Relaxed structures: R-3m YOF(01-12) on I4/mmm Sr3Ti2O7(001)

3 cells of YOF(01-12) on 5 of Sr3Ti2O7(001), with [2-1-10] along [010]; the film is strained by +2.9% and −2.3% in the plane and −0.1% along its normal. The learned potential PET-MAD placed the film on the substrate, for up to three pairs of terminations. DFT then relaxed up to 6 Å on each side of the interface, with the rest of the substrate held and the rest of the film rigid, and the same atoms of each slab alone.

The interface (36 F, 106 O, 30 Sr, 20 Ti and 36 Y atoms), relaxed in r2SCAN+rVV10:
228
Lattice="3.896 0 0 0 19.4802 0 0 0 51.2" pbc="T T F"
O 3.892 3.893 6.878
O 3.892 7.789 6.878
O 3.892 11.685 6.878
O 3.892 15.581 6.878
O 3.892 19.477 6.878
Sr 1.956 1.951 7.078
Sr 1.956 5.848 7.078
Sr 1.956 9.744 7.078
Sr 1.956 13.64 7.078
Sr 1.956 17.536 7.078
Ti 0.005 0.002 8.787
O 1.947 -0.002 8.826
O 3.895 1.946 8.826
Ti 0.005 3.898 8.787
O 1.947 3.894 8.826
O 3.895 5.842 8.826
Ti 0.005 7.794 8.787
O 1.947 7.79 8.826
O 3.895 9.738 8.826
Ti 0.005 11.69 8.787
O 1.947 11.686 8.826
O 3.895 13.634 8.826
Ti 0.005 15.586 8.787
O 1.947 15.582 8.826
O 3.895 17.53 8.826
O 3.894 -0.002 10.794
Sr 1.953 1.949 10.809
O 3.894 3.894 10.794
Sr 1.953 5.845 10.809
O 3.894 7.79 10.794
Sr 1.953 9.741 10.809
O 3.894 11.686 10.794
Sr 1.953 13.637 10.809
O 3.894 15.582 10.794
Sr 1.953 17.534 10.809
O 1.948 0 12.734
O 0 1.948 12.734
O 1.948 3.896 12.734
O 0 5.844 12.734
O 1.948 7.792 12.734
O 0 9.74 12.734
O 1.948 11.688 12.734
O 0 13.636 12.734
O 1.948 15.584 12.734
O 0 17.532 12.734
Ti 0 0 12.763
Ti 0 3.896 12.763
Ti 0 7.792 12.763
Ti 0 11.688 12.763
Ti 0 15.584 12.763
Sr 1.948 1.948 14.532
Sr 1.948 5.844 14.532
Sr 1.948 9.74 14.532
Sr 1.948 13.636 14.532
Sr 1.948 17.532 14.532
O 0 0 14.72
O 0 3.896 14.72
O 0 7.792 14.72
O 0 11.688 14.72
O 0 15.584 14.72
O 1.948 1.948 17.007
O 1.948 5.844 17.007
O 1.948 9.74 17.007
O 1.948 13.636 17.007
O 1.948 17.532 17.007
Sr 0 0 17.195
Sr 0 3.896 17.195
Sr 0 7.792 17.195
Sr 0 11.688 17.195
Sr 0 15.584 17.195
O 1.948 0 18.993
O 0 1.948 18.993
Ti 1.948 1.948 18.963
O 1.948 3.896 18.993
O 0 5.844 18.993
Ti 1.948 5.844 18.963
O 1.948 7.792 18.993
O 0 9.74 18.993
Ti 1.948 9.74 18.963
O 1.948 11.688 18.993
O 0 13.636 18.993
Ti 1.948 13.636 18.963
O 1.948 15.584 18.993
O 0 17.532 18.993
Ti 1.948 17.532 18.963
Sr 3.894 0.021 20.943
O 1.983 1.94 20.94
Sr 0.002 3.853 20.933
O 1.923 5.897 20.926
Sr 0.004 7.733 20.925
Sr 0.011 11.744 20.928
O 1.948 13.571 20.909
Sr 3.888 15.61 20.918
O 1.919 17.56 20.928
O 2.003 9.737 20.982
O 1.951 3.93 22.838
O 3.895 13.621 22.831
O 1.936 15.567 22.819
O 0.044 1.951 22.894
Ti 1.944 5.834 22.921
O 3.869 5.863 22.856
O 1.972 7.818 22.904
Ti 1.994 9.732 22.861
O 1.968 11.639 22.929
Ti 1.945 13.643 22.916
Ti 1.928 17.539 22.93
O 3.858 17.535 22.867
O 1.94 0.011 22.988
Ti 1.942 1.955 22.985
O 0.074 9.733 22.97
Sr 3.876 3.979 24.633
Sr 0.06 7.761 24.622
Sr 0.067 15.55 24.596
Sr 3.803 11.717 24.659
Sr 3.776 19.427 24.748
O 2.134 2.12 24.85
O 1.816 5.869 24.842
O 1.942 13.622 24.778
O 1.839 17.434 24.808
O 2.298 9.646 25.188
F 0.652 1.291 26.899
F 0.861 7.992 26.919
O 3.325 4.859 27.036
F 0.825 14.881 26.961
O 3.101 11.764 27.059
O 3.138 18.09 27.262
Y 2.84 9.575 27.417
Y 1.359 5.824 27.668
Y 3.241 2.888 27.916
Y 1.137 12.514 27.871
Y 3.063 16.056 28.02
Y 1.17 18.87 28.024
F 2.927 7.309 28.444
O 1.068 10.344 28.468
O 1.287 3.649 28.615
F 2.958 13.871 28.62
F 2.881 0.799 28.713
O 1.122 16.77 28.793
O 1.109 6.117 29.975
F 3.034 9.265 30.115
O 1.077 12.655 30.087
F 3.175 2.779 30.229
O 1.062 19.144 30.213
F 3.063 15.769 30.293
Y 3.066 7.04 30.844
Y 1.078 10.506 30.758
Y 1.155 4.099 30.868
Y 3.032 0.544 31.017
Y 3.034 13.473 30.978
Y 1.09 17.046 30.989
F 1.101 8.295 31.591
F 1.147 1.853 31.676
O 3.079 4.952 31.687
O 3.036 11.393 31.684
F 1.106 14.793 31.673
O 3.035 17.912 31.758
O 3.056 0.765 33.215
O 3.056 7.258 33.215
O 3.056 13.751 33.215
F 1.107 3.857 33.264
F 1.107 10.351 33.264
F 1.107 16.844 33.264
Y 3.055 5.149 33.958
Y 3.055 11.642 33.958
Y 3.055 18.136 33.958
Y 1.108 1.607 34.059
Y 1.108 8.1 34.059
Y 1.108 14.593 34.059
F 3.055 2.899 34.749
F 3.055 9.393 34.749
F 3.055 15.886 34.749
O 1.107 5.991 34.801
O 1.107 12.484 34.801
O 1.107 18.978 34.801
O 1.108 1.818 36.308
O 1.108 8.311 36.308
O 1.108 14.805 36.308
F 3.055 4.91 36.357
F 3.055 11.404 36.357
F 3.055 17.897 36.357
Y 1.107 6.202 37.051
Y 1.107 12.696 37.051
Y 1.107 19.189 37.051
Y 3.056 2.66 37.152
Y 3.056 9.153 37.152
Y 3.056 15.647 37.152
F 1.107 3.953 37.842
F 1.107 10.446 37.842
F 1.107 16.939 37.842
O 3.055 0.551 37.893
O 3.055 7.044 37.893
O 3.055 13.538 37.893
O 3.056 2.889 39.398
O 3.056 9.383 39.398
O 3.056 15.876 39.398
F 1.108 5.986 39.458
F 1.108 12.479 39.458
F 1.108 18.973 39.458
Y 3.054 0.793 40.165
Y 1.109 3.742 40.235
Y 3.054 7.287 40.165
Y 1.109 10.236 40.235
Y 3.054 13.78 40.165
Y 1.109 16.729 40.235
F 3.059 5.037 40.934
F 3.059 11.53 40.934
F 3.059 18.024 40.934
O 1.107 1.648 41.017
O 1.107 8.141 41.017
O 1.107 14.635 41.017
F 3.054 0.544 42.539
O 1.111 4.028 42.453
F 3.054 7.038 42.539
O 1.111 10.522 42.453
F 3.054 13.531 42.539
O 1.111 17.015 42.453
Y 1.108 1.897 43.271
Y 3.062 4.811 43.273
Y 1.108 8.39 43.271
Y 3.062 11.305 43.273
Y 1.108 14.884 43.271
Y 3.062 17.798 43.273
O 3.058 2.783 44.011
O 3.058 9.276 44.011
O 3.058 15.769 44.011
F 1.103 6.128 44.166
F 1.103 12.622 44.166
F 1.103 19.115 44.166

The strained slab of R-3m YOF(01-12) alone (36 F, 36 O and 36 Y atoms), relaxed in r2SCAN+rVV10:
108
Lattice="3.896 0 0 0 19.4802 0 0 0 30.24" pbc="T T F"
F 1.162 1.657 6.532
F 1.162 8.151 6.532
F 1.162 14.644 6.532
O 3.11 5.01 6.692
O 3.11 11.504 6.692
O 3.11 17.997 6.692
Y 3.109 2.977 7.42
Y 1.161 5.896 7.42
Y 3.109 9.47 7.42
Y 1.161 12.39 7.42
Y 3.109 15.964 7.42
Y 1.161 18.883 7.42
F 3.11 0.759 8.139
F 3.11 7.253 8.139
F 3.11 13.746 8.139
O 1.161 3.761 8.234
O 1.161 10.255 8.234
O 1.161 16.748 8.234
O 1.161 6.146 9.667
O 1.161 12.64 9.667
O 1.161 19.133 9.667
F 3.109 2.748 9.753
F 3.109 9.241 9.753
F 3.109 15.735 9.753
Y 3.109 0.508 10.516
Y 1.161 4.049 10.451
Y 3.109 7.001 10.516
Y 1.161 10.542 10.451
Y 3.109 13.495 10.516
Y 1.161 17.035 10.451
F 1.161 1.814 11.22
F 1.161 8.308 11.22
F 1.161 14.801 11.22
O 3.109 4.903 11.278
O 3.109 11.397 11.278
O 3.109 17.89 11.278
O 3.109 0.748 12.781
F 1.161 3.84 12.83
O 3.109 7.241 12.781
F 1.161 10.334 12.83
O 3.109 13.735 12.781
F 1.161 16.827 12.83
Y 3.108 5.132 13.524
Y 3.108 11.626 13.524
Y 3.108 18.119 13.524
Y 1.161 1.59 13.625
Y 1.161 8.083 13.625
Y 1.161 14.577 13.625
F 3.109 2.883 14.315
F 3.109 9.376 14.315
F 3.109 15.869 14.315
O 1.16 5.974 14.366
O 1.16 12.467 14.366
O 1.16 18.961 14.366
O 1.161 1.801 15.874
F 3.109 4.894 15.923
O 1.161 8.295 15.874
F 3.109 11.387 15.923
O 1.161 14.788 15.874
F 3.109 17.881 15.923
Y 1.16 6.185 16.617
Y 1.16 12.679 16.617
Y 1.16 19.172 16.617
Y 3.109 2.643 16.718
Y 3.109 9.136 16.718
Y 3.109 15.63 16.718
F 1.161 3.936 17.408
F 1.161 10.429 17.408
F 1.161 16.923 17.408
O 3.108 0.534 17.459
O 3.108 7.027 17.459
O 3.108 13.521 17.459
O 3.109 2.872 18.964
F 1.161 5.969 19.024
O 3.109 9.366 18.964
F 1.161 12.462 19.024
O 3.109 15.859 18.964
F 1.161 18.956 19.024
Y 3.108 0.776 19.731
Y 3.108 7.27 19.731
Y 3.108 13.763 19.731
Y 1.162 3.726 19.8
Y 1.162 10.219 19.8
Y 1.162 16.712 19.8
F 3.112 5.02 20.5
F 3.112 11.514 20.5
F 3.112 18.007 20.5
O 1.161 1.631 20.583
O 1.161 8.124 20.583
O 1.161 14.618 20.583
O 1.164 4.011 22.019
O 1.164 10.505 22.019
O 1.164 16.998 22.019
F 3.107 0.528 22.105
F 3.107 7.021 22.105
F 3.107 13.514 22.105
Y 1.161 1.88 22.836
Y 3.115 4.795 22.839
Y 1.161 8.373 22.836
Y 3.115 11.288 22.839
Y 1.161 14.867 22.836
Y 3.115 17.782 22.839
O 3.112 2.766 23.577
O 3.112 9.259 23.577
O 3.112 15.753 23.577
F 1.156 6.112 23.732
F 1.156 12.605 23.732
F 1.156 19.098 23.732
